Relaxed surfaces of HfGe2 (P6222)

Miller indices refer to the conventional cell with roughly a = 5.1 Å, c = 6.9 Å. A slab's termination, or an adsorbate's site, needn't be the most stable one. Unless it was free, the lattice is the bulk crystal's, which may come from another functional.

A (10-13) slab (36 Ge and 18 Hf atoms), relaxed in r2SCAN+rVV10 with the first 21 atoms held:
54
Lattice="5.0838 0 0 2.5419 14.947 0 0 0 27.7048" pbc="T T F"
Ge 5.084 6.738 11.622
Ge 3.795 1.116 11.961
Ge 6.373 11.081 11.961
Hf 2.542 5.459 12.299
Ge 3.795 9.802 12.638
Ge 3.831 14.784 12.638
Ge 5.084 4.18 12.977
Hf 6.355 8.496 13.33
Hf 6.355 13.479 13.33
Ge 2.542 2.847 13.683
Ge 3.831 7.19 14.022
Ge 3.795 12.173 14.022
Hf 5.084 1.569 14.36
Ge 1.253 5.912 14.699
Ge 6.373 10.894 14.699
Ge 2.542 0.29 15.038
Hf 3.813 4.606 15.391
Hf 3.813 9.588 15.391
Ge 2.542 13.904 15.744
Ge 1.289 3.3 16.083
Ge 6.337 8.282 16.083
Ge 5.27 14.072 7.155
Ge 1.321 1.181 7.959
Hf 2.676 13.366 8.259
Ge 1.3 7.399 8.526
Ge 5.266 12.121 8.904
Hf 3.877 1.207 9.182
Hf 3.779 6.386 9.277
Ge 2.399 10.687 9.553
Ge 1.155 5.214 9.948
Ge 1.374 0.013 10.124
Hf 5.025 9.346 10.23
Ge 3.893 3.716 10.331
Ge 6.369 13.74 10.603
Ge 2.469 8.156 10.786
Hf 1.293 2.488 11.239
Hf 3.828 12.405 11.253
Hf 5.073 12.611 16.43
Ge 3.818 1.951 16.765
Ge 3.8 6.943 16.863
Ge 2.487 11.285 17.036
Hf 1.283 5.699 17.449
Hf 1.306 0.683 17.478
Ge 5.006 9.852 17.913
Ge 3.885 4.179 18.155
Ge 6.442 14.292 18.229
Hf 2.481 8.727 18.462
Ge 3.637 12.833 18.721
Ge 1.314 3.367 18.863
Ge 4.944 7.486 19.136
Hf 6.291 11.664 19.391
Hf 3.886 1.714 19.453
Ge 3.806 10.679 20.167
Ge 1.348 1.404 20.322

A (10-13) slab (72 Ge and 36 Hf atoms), relaxed in r2SCAN+rVV10:
108
Lattice="5.0838 0 0 0 29.8941 0 0 0 27.3661" pbc="T T F"
Ge 1.2 3.431 7.586
Ge 0.014 22.281 7.704
Ge 2.514 7.125 7.9
Hf 3.775 2.684 8.004
Ge 3.8 24.38 8.137
Ge 0.326 26.544 8.27
Ge 1.261 9.384 8.432
Hf 2.603 21.373 8.412
Ge 1.045 14.764 8.504
Hf 2.836 26.984 8.486
Ge 3.513 0.056 8.707
Hf 0.034 5.964 8.676
Ge 2.778 11.401 8.765
Ge 3.946 19.049 8.775
Ge 2.578 16.689 9.013
Ge 2.605 4.773 9.324
Hf 3.735 14.026 9.54
Ge 1.313 19.277 9.509
Hf 1.363 24.154 9.474
Hf 3.894 8.96 9.622
Hf 1.095 29.205 9.671
Ge 0.035 3.43 10.169
Ge 1.193 12.797 10.231
Ge 3.975 22.778 10.184
Ge 1.383 7.67 10.361
Hf 0.05 16.999 10.368
Ge 3.822 28.054 10.564
Hf 2.562 2.17 10.74
Ge 1.299 21.601 10.826
Ge 4.054 11.438 10.94
Ge 1.286 26.557 10.859
Ge 3.833 6.469 11.046
Ge 2.607 15.787 11.321
Ge 0.05 0.978 11.436
Hf 3.857 20.212 11.434
Hf 1.387 10.202 11.545
Hf 3.867 25.235 11.478
Hf 1.324 5.189 11.825
Ge 0.005 14.513 11.908
Ge 2.482 29.511 12.136
Ge 1.36 18.845 12.188
Ge 1.291 23.915 12.219
Ge 3.876 8.853 12.362
Ge 3.83 3.887 12.489
Hf 2.607 13.219 12.575
Ge 3.831 17.625 12.745
Hf 0.061 28.195 12.79
Ge 3.874 22.626 12.854
Ge 1.363 7.654 13.087
Ge 1.304 2.587 13.183
Ge 0.116 11.925 13.383
Ge 2.594 26.887 13.353
Hf 1.32 21.283 13.538
Hf 1.293 16.294 13.575
Hf 3.861 1.307 13.828
Hf 3.835 6.296 13.791
Ge 2.658 10.665 13.983
Ge 0.053 25.596 14.013
Ge 3.846 20.003 14.183
Ge 3.905 14.936 14.279
Ge 1.332 29.858 14.513
Ge 1.289 4.965 14.621
Hf 2.602 24.289 14.576
Hf 0.065 9.371 14.791
Ge 1.288 18.703 14.877
Ge 1.334 13.737 15.004
Ge 3.833 28.569 15.147
Ge 3.902 3.745 15.178
Ge 5.024 22.973 15.23
Ge 2.547 8.076 15.458
Hf 3.866 17.401 15.542
Hf 3.929 12.388 15.821
Hf 1.315 2.378 15.932
Ge 2.591 21.612 15.93
Hf 1.325 27.249 15.888
Ge 0.065 6.803 16.046
Ge 1.291 16.121 16.32
Ge 1.512 11.152 16.426
Ge 3.841 0.989 16.54
Ge 3.828 25.927 16.507
Hf 0.02 20.42 16.626
Ge 1.28 24.43 16.802
Hf 2.592 5.59 16.998
Ge 3.925 14.919 17.005
Ge 3.735 9.793 17.135
Ge 2.577 19.16 17.197
Ge 1.433 29.706 17.182
Hf 1.352 13.63 17.744
Hf 3.637 23.279 17.695
Hf 1.193 8.564 17.826
Ge 3.855 3.313 17.857
Hf 3.904 28.33 17.892
Ge 0.063 17.817 18.042
Ge 0.036 5.901 18.353
Ge 1.404 3.541 18.591
Ge 0.236 11.189 18.601
Hf 2.576 16.626 18.69
Ge 0.971 22.534 18.659
Ge 3.587 7.826 18.862
Ge 3.803 13.205 18.934
Hf 0.294 25.5 18.88
Hf 0.061 1.217 18.955
Ge 2.868 25.94 19.096
Ge 1.258 28.104 19.229
Hf 1.233 19.906 19.362
Ge 5.056 15.465 19.466
Ge 2.555 0.308 19.662
Ge 3.742 19.159 19.78

A (10-12) slab (24 Ge and 12 Hf atoms), relaxed in r2SCAN+rVV10:
36
Lattice="5.0838 0 0 0 11.247 0 0 0 25.969" pbc="T T F"
Ge 3.903 0.744 7.61
Ge 0.036 3.679 7.811
Ge 3.734 5.838 8.198
Hf 1.294 11.146 8.443
Hf 2.565 2.973 8.886
Hf 1.244 6.032 9.344
Ge 3.714 9.988 9.363
Ge 0.016 1.861 9.742
Ge 1.201 8.708 9.78
Ge 3.87 4.883 10.478
Ge 2.561 0.622 10.724
Hf 3.807 7.579 11.081
Ge 1.254 3.848 11.161
Hf 0.027 10.676 11.597
Ge 1.253 6.469 12.043
Hf 3.813 2.621 12.074
Ge 2.516 9.521 12.569
Ge 1.284 1.426 12.95
Ge 3.826 5.284 13.019
Ge 5.058 8.436 13.4
Ge 3.795 0.241 13.926
Hf 1.271 4.09 13.895
Hf 2.569 7.281 14.372
Ge 3.796 2.862 14.808
Hf 1.265 10.378 14.888
Ge 0.019 6.089 15.245
Ge 1.328 1.827 15.491
Ge 2.558 4.85 16.227
Ge 3.743 9.249 16.189
Hf 3.785 0.679 16.625
Ge 1.172 7.97 16.606
Hf 0.023 3.737 17.083
Hf 3.836 6.812 17.526
Ge 1.192 0.873 17.771
Ge 2.578 3.031 18.158
Ge 1.361 5.966 18.359

A (11-25) slab (54 Ge and 27 Hf atoms), relaxed in r2SCAN+rVV10:
81
Lattice="8.8054 0 0 4.4027 14.5083 0 0 0 25.233" pbc="T T F"
Ge 6.374 4.342 7.296
Ge 0.405 0.416 7.407
Ge 3.8 0.953 7.547
Hf 6.644 1.362 7.655
Ge 2.779 5.418 7.719
Ge 8.771 11.453 7.659
Hf 8.751 5.614 7.886
Ge 3.855 9.917 7.93
Hf 6.592 10.028 8.081
Ge 12.288 13.32 8.645
Hf 6.69 13.406 8.717
Ge 9.604 13.592 8.657
Hf 4.376 3.403 8.887
Ge 1.506 3.603 8.97
Ge 8.018 7.86 9.001
Ge 7.675 3.355 9.099
Hf 10.971 7.856 9.139
Ge 4.941 7.961 9.262
Ge 5.097 11.238 9.912
Hf 10.972 11.221 9.884
Ge 3.014 1.124 10.115
Ge 8.098 11.122 10.099
Ge 5.883 1.235 10.232
Hf 8.867 1.156 10.173
Ge 3.726 5.723 10.189
Hf 6.609 5.672 10.257
Ge 9.55 5.641 10.452
Ge 9.562 8.999 11.106
Ge 3.66 8.958 11.249
Hf 6.639 8.964 11.206
Ge 5.851 13.441 11.345
Hf 8.858 13.443 11.437
Ge 11.815 13.45 11.354
Ge 5.177 3.39 11.54
Hf 2.228 3.362 11.593
Ge 8.117 3.366 11.682
Hf 2.236 6.746 12.387
Ge 8.085 6.683 12.393
Ge 5.173 6.759 12.392
Hf 4.418 11.203 12.617
Ge 7.315 11.203 12.617
Ge 10.3 11.203 12.617
Ge 0.771 1.138 12.842
Ge 3.682 1.214 12.84
Hf 6.639 1.151 12.846
Ge 3.714 4.531 13.551
Hf 6.631 4.535 13.64
Ge 9.58 4.507 13.693
Hf 8.858 8.962 13.796
Ge 3.01 8.956 13.879
Ge 5.851 8.965 13.888
Hf 6.639 13.441 14.027
Ge 12.466 13.447 13.984
Ge 9.562 13.407 14.127
Ge 5.147 2.256 14.781
Hf 2.206 2.225 14.976
Ge 8.128 2.174 15.044
Ge 10.285 6.662 15.001
Hf 4.465 6.741 15.06
Ge 7.416 6.773 15.118
Ge 8.098 11.284 15.134
Ge 5.097 11.167 15.321
Hf 10.972 11.185 15.349
Ge 4.941 14.444 15.971
Hf 6.568 0.041 16.094
Ge 3.272 4.542 16.134
Ge 3.615 0.036 16.232
Ge 5.909 4.294 16.263
Hf 8.779 4.494 16.346
Hf 6.69 8.999 16.516
Ge 9.604 8.814 16.576
Ge 3.482 9.085 16.588
Hf 6.592 12.377 17.152
Hf 4.349 2.282 17.347
Ge 3.855 12.488 17.303
Ge 7.182 2.479 17.514
Hf 2.241 6.535 17.578
Ge 8.771 10.952 17.575
Ge 8.202 6.944 17.686
Ge 4.808 7.481 17.826
Ge 1.971 3.554 17.937

A (11-20) slab (30 Ge and 15 Hf atoms), relaxed in r2SCAN+rVV10 with the first 18 atoms held:
45
Lattice="6.9971 0 0 0 8.8054 0 0 0 26.4563" pbc="T T F"
Ge 0 1.447 11.331
Hf 0 4.403 11.331
Ge 0 7.358 11.331
Ge 2.332 0.724 12.584
Hf 4.665 2.201 12.602
Ge 2.332 3.679 12.619
Ge 4.665 5.126 12.619
Hf 2.332 6.604 12.602
Ge 4.665 8.082 12.584
Hf 0 0 13.873
Ge 0 2.956 13.873
Ge 0 5.85 13.873
Hf 2.332 2.201 15.143
Ge 4.665 3.679 15.126
Ge 2.332 5.126 15.126
Hf 4.665 6.604 15.143
Ge 4.665 0.724 15.161
Ge 2.332 8.082 15.161
Ge 2.328 0.668 7.466
Ge 4.669 8.137 7.466
Hf 4.512 2.201 7.7
Hf 2.485 6.605 7.7
Ge 2.139 3.873 7.765
Ge 4.858 4.933 7.765
Ge 6.969 2.801 8.733
Ge 0.029 6.005 8.733
Hf 0 0 8.754
Hf 2.341 2.204 10.041
Hf 4.656 6.601 10.041
Ge 4.661 0.685 10.099
Ge 4.648 3.709 10.118
Ge 2.349 5.097 10.118
Ge 2.336 8.12 10.099
Ge 0.039 1.428 16.445
Ge 6.958 7.377 16.445
Hf 0 4.403 16.558
Hf 4.638 2.204 17.545
Hf 2.359 6.601 17.545
Ge 2.357 3.631 17.692
Ge 4.64 5.175 17.692
Ge 2.371 0.686 17.815
Ge 4.626 8.119 17.815
Ge 0.078 2.655 18.784
Ge 6.919 6.151 18.784
Hf 0 0 18.859
